Relaxed point defects in Li3CuO2 (Ibam)

Each is one defect in a periodic cell, named by the atoms that it adds and removes. Nearby atoms may have rearranged, and its site needn't be the most stable one. Unless it was free, the lattice is the bulk crystal's, which may come from another functional.

One O vacancy (Cu16Li48O31), relaxed in r2SCAN:
95
Lattice="0 0 -10.0159 0 -9.3301 5.008 -9.3701 0 -5.008" pbc="T T T"
Li -9.369 -2.207 -13.798
O -8.027 -1.307 -12.5
Li -7.017 -2.409 -11.26
Li -4.672 -2.274 -11.269
Li -9.357 -2.241 -11.284
Li -7.022 -0.013 -11.253
Cu -7.057 -4.701 -10.016
O -8.35 -3.375 -10.016
O -3.677 -3.382 -10.016
O -5.995 -1.296 -10.016
O -1.266 -1.239 -10.016
Cu -4.668 -0.006 -10.016
Li -4.696 -4.672 -8.759
Li -7.017 -2.409 -8.772
Li -2.317 -2.373 -8.776
Li -4.672 -2.274 -8.762
Li -7.022 -0.013 -8.779
Li -7.048 -6.947 -8.688
Li -9.357 -2.241 -8.748
Cu -9.311 -9.275 -7.572
O -6.006 -8.056 -7.502
O -8.36 -5.954 -7.507
O -3.682 -5.95 -7.516
Cu -7.031 -4.669 -7.511
Cu -2.35 -4.655 -7.515
O -5.7 -3.386 -7.517
O -1.018 -3.364 -7.518
O -8.027 -1.307 -7.532
O -3.344 -1.292 -7.517
Cu -4.66 0 -7.523
Li -4.701 -7.064 -6.26
Li -2.393 -6.93 -6.268
Li -4.69 -4.666 -6.261
Li -0.008 -4.627 -6.257
Li -7.032 -2.441 -6.26
Li -2.331 -2.387 -6.264
Li -4.678 -2.275 -6.263
Li -6.96 -0.132 -6.333
Li -7.035 -6.945 -6.246
Li -9.369 -2.207 -6.234
Cu -9.369 -9.326 -5.008
O -8.047 -8.039 -5.008
O -3.364 -8.029 -5.008
O -5.715 -5.966 -5.008
O -1.039 -5.934 -5.008
Cu -7.037 -4.676 -5.008
Cu -2.357 -4.651 -5.008
O -8.349 -3.373 -5.008
O -3.677 -3.368 -5.008
O -5.989 -1.329 -5.008
O -1.318 -1.283 -5.008
Cu -4.682 -0.012 -5.008
Li -2.269 -9.325 -3.781
Li -4.701 -7.064 -3.756
Li -7.035 -6.945 -3.769
Li -4.69 -4.666 -3.755
Li -0.008 -4.627 -3.759
Li -7.032 -2.441 -3.756
Li -2.331 -2.387 -3.752
Li -4.678 -2.275 -3.753
Li -0.128 -6.997 -3.678
Li -2.393 -6.93 -3.748
Li -6.96 -0.132 -3.683
O -6.006 -8.056 -2.514
O -1.334 -8.022 -2.485
O -8.36 -5.954 -2.509
O -3.682 -5.95 -2.499
Cu -7.031 -4.669 -2.505
Cu -2.35 -4.655 -2.501
O -5.7 -3.386 -2.499
O -1.018 -3.364 -2.498
O -3.344 -1.292 -2.499
Cu -4.66 0 -2.493
Cu -9.311 -9.275 -2.444
Li -2.32 -9.321 -1.264
Li -7.048 -6.947 -1.328
Li -4.696 -4.672 -1.257
Li -0.01 -4.635 -1.251
Li -4.698 -7.079 -1.248
Li -0.009 -7.054 -1.237
Li -2.354 -6.926 -1.247
Li -2.317 -2.373 -1.24
Cu -9.153 -9.132 0
O -3.373 -8.035 0
O -5.763 -6.018 0
O -1.022 -5.946 0
Cu -2.348 -4.66 0
Li -4.698 -7.079 1.248
Li -0.009 -7.054 1.237
Li -2.354 -6.926 1.247
Li -2.32 -9.321 1.264
Li -0.01 -4.635 1.251
O -1.334 -8.022 2.485
Li -0.128 -6.997 3.678
Li -2.269 -9.325 3.781
